Relaxed structures from a DFT study of gaseous CF3OCF3; name: bis(trifluoromethyl) ether

They can include metastable forms and fragments. An ion may have rearranged or come apart. Learned potentials proposed many of the starting structures.

The neutral form of the molecule with SMILES FC(F)(F)OC(F)(F)F (2 C, 6 F and 1 O atoms, singlet), relaxed in ωB97X-D3(BJ):
9
pbc="F F F"
F -2.14 -0.579 -0.768
C -1.134 -0.368 0.064
F -0.657 -1.537 0.485
F -1.584 0.304 1.121
O -0.194 0.361 -0.63
C 1.101 0.428 -0.17
F 1.663 1.464 -0.771
F 1.16 0.599 1.149
F 1.784 -0.671 -0.48

The cation of the molecule with SMILES FC(F)(F)OC(F)(F)F (2 C, 6 F and 1 O atoms, charge +1, doublet), relaxed in ωB97X-D3(BJ):
9
pbc="F F F"
F -2.145 -0.755 -0.769
C -1.291 -0.453 0.135
F -0.685 -1.47 0.646
F -1.7 0.414 0.999
O -0.211 0.388 -0.651
C 1.286 0.464 -0.153
F 1.716 1.553 -0.67
F 1.254 0.47 1.135
F 1.777 -0.611 -0.673

The anion of the molecule with SMILES FC(F)(F)OC(F)(F)F (2 C, 6 F and 1 O atoms, charge -1, doublet), relaxed in ωB97X-D3(BJ):
9
pbc="F F F"
F -2.456 -0.826 -0.322
C -1.445 -0.745 0.538
F -0.91 -1.947 0.717
F -1.905 -0.287 1.712
O 0.226 0.255 -1.122
C 1.234 0.712 -0.588
F 1.411 2.114 -0.665
F 1.37 0.484 0.806
F 2.475 0.24 -1.076

The neutral form of the molecule with SMILES F[C](F)OC(F)(F)F (2 C, 5 F and 1 O atoms, doublet), relaxed in ωB97X-D3(BJ):
8
pbc="F F F"
F 2.042 -0.991 -0.068
C 1.258 0.063 -0.207
F 1.95 1.18 -0.077
O 0.193 0.021 0.649
C -1.048 -0.05 0.062
F -1.297 1.022 -0.69
F -1.164 -1.131 -0.71
F -1.934 -0.113 1.04

The cation of the molecule with SMILES F[C](F)OC(F)(F)F (2 C, 5 F and 1 O atoms, charge +1, singlet), relaxed in ωB97X-D3(BJ):
8
pbc="F F F"
F 1.695 -0.353 -0.606
C 1.247 0.191 0.44
F 2.104 0.59 1.263
O 0.042 0.346 0.684
C -1.094 -0.123 -0.297
F -0.893 0.521 -1.4
F -0.95 -1.401 -0.415
F -2.152 0.23 0.33

The anion of the molecule with SMILES F[C](F)OC(F)(F)F (2 C, 5 F and 1 O atoms, charge -1, singlet), relaxed in ωB97X-D3(BJ):
8
pbc="F F F"
F 2.126 -0.97 0.076
C 1.323 0.054 -0.454
F 1.988 1.189 0.044
O 0.174 -0.007 0.587
C -1.02 -0.052 0.071
F -1.364 1.022 -0.692
F -1.278 -1.14 -0.706
F -1.949 -0.097 1.073
